Relaxed structures from a DFT study of gaseous Ti(NMe2)4; name: tetrakis(dimethylamido)titanium (TDMAT)

They can include metastable forms and fragments. An ion may have rearranged or come apart. Learned potentials proposed many of the starting structures.

The neutral form of Ti(NMe2)4 (8 C, 24 H, 4 N and 1 Ti atoms, singlet), relaxed in ωB97X-D3(BJ):
37
pbc="F F F"
Ti -0.001 0 0
C -1.338 -0.562 -2.481
N -1.515 -0.037 -1.143
C -2.878 0.344 -0.852
H -1.968 -1.456 -2.66
H -1.599 0.187 -3.255
H -0.288 -0.858 -2.644
H -3.238 1.134 -1.541
H -2.957 0.727 0.177
H -3.572 -0.515 -0.946
C 0.138 -2.871 -0.084
N 0.923 -1.653 -0.117
C 2.338 -1.888 -0.296
H 0.431 -3.526 0.761
H -0.933 -2.637 0.03
H 0.254 -3.461 -1.016
H 2.883 -0.933 -0.322
H 2.548 -2.423 -1.244
H 2.757 -2.501 0.526
C 1.125 2.198 -1.739
N 1.155 1.409 -0.528
C 2.188 1.821 0.401
H 0.32 1.85 -2.403
H 2.082 2.131 -2.294
H 0.945 3.271 -1.524
H 2.153 1.204 1.314
H 3.201 1.715 -0.037
H 2.068 2.879 0.707
C -0.586 -0.657 2.889
N -0.566 0.28 1.789
C -0.987 1.615 2.163
H -0.251 -1.649 2.553
H 0.082 -0.335 3.713
H -1.604 -0.765 3.315
H -0.931 2.295 1.296
H -2.032 1.628 2.532
H -0.348 2.04 2.963

The cation of Ti(NMe2)4 (8 C, 24 H, 4 N and 1 Ti atoms, charge +1, doublet), relaxed in ωB97X-D3(BJ):
37
pbc="F F F"
Ti 0.154 -0.004 0.16
C -1.497 -0.595 -2.434
N -1.526 0.063 -1.153
C -2.738 0.793 -0.878
H -2.242 -1.414 -2.435
H -1.788 0.106 -3.237
H -0.505 -1.019 -2.636
H -2.686 1.765 -1.406
H -2.844 0.986 0.196
H -3.623 0.257 -1.258
C 0.174 -2.745 -0.005
N 1.013 -1.583 -0.275
C 2.319 -1.908 -0.82
H 0.639 -3.421 0.733
H -0.807 -2.434 0.402
H -0.018 -3.321 -0.928
H 2.912 -0.995 -0.963
H 2.23 -2.429 -1.79
H 2.874 -2.569 -0.131
C 1.659 1.471 -1.632
N 1.155 1.5 -0.264
C 1.584 2.666 0.489
H 1.322 0.56 -2.158
H 2.762 1.479 -1.657
H 1.294 2.341 -2.207
H 1.23 2.608 1.526
H 2.685 2.728 0.509
H 1.199 3.596 0.034
C -0.42 -0.967 2.974
N -0.474 0.016 1.904
C -1.083 1.278 2.306
H 0.089 -1.879 2.635
H 0.139 -0.569 3.838
H -1.435 -1.236 3.318
H -1.084 2.001 1.471
H -2.13 1.131 2.627
H -0.533 1.743 3.143

The anion of Ti(NMe2)4 (8 C, 24 H, 4 N and 1 Ti atoms, charge -1, doublet), relaxed in ωB97X-D3(BJ):
37
pbc="F F F"
Ti 0.002 0.002 0.003
C -1.106 0.296 -2.806
N -1.402 0.104 -1.411
C -2.761 -0.324 -1.211
H -1.273 -0.625 -3.416
H -1.733 1.093 -3.274
H -0.051 0.59 -2.938
H -3.506 0.43 -1.561
H -2.953 -0.501 -0.139
H -3.002 -1.271 -1.752
C 0.204 -2.902 0.858
N 0.812 -1.818 0.134
C 1.855 -2.283 -0.741
H 0.925 -3.428 1.53
H -0.619 -2.527 1.491
H -0.223 -3.687 0.189
H 2.281 -1.441 -1.313
H 1.497 -3.04 -1.48
H 2.696 -2.767 -0.188
C 1.201 2.575 -1.069
N 1.45 1.291 -0.469
C 2.794 1.193 0.034
H 0.156 2.641 -1.416
H 1.856 2.772 -1.953
H 1.372 3.424 -0.365
H 2.952 0.215 0.52
H 3.564 1.291 -0.769
H 3.035 1.98 0.788
C -0.3 0.032 3.022
N -0.854 0.425 1.755
C -1.887 1.414 1.912
H 0.515 -0.698 2.876
H 0.124 0.891 3.597
H -1.055 -0.445 3.694
H -2.273 1.727 0.926
H -2.757 1.038 2.503
H -1.533 2.333 2.437
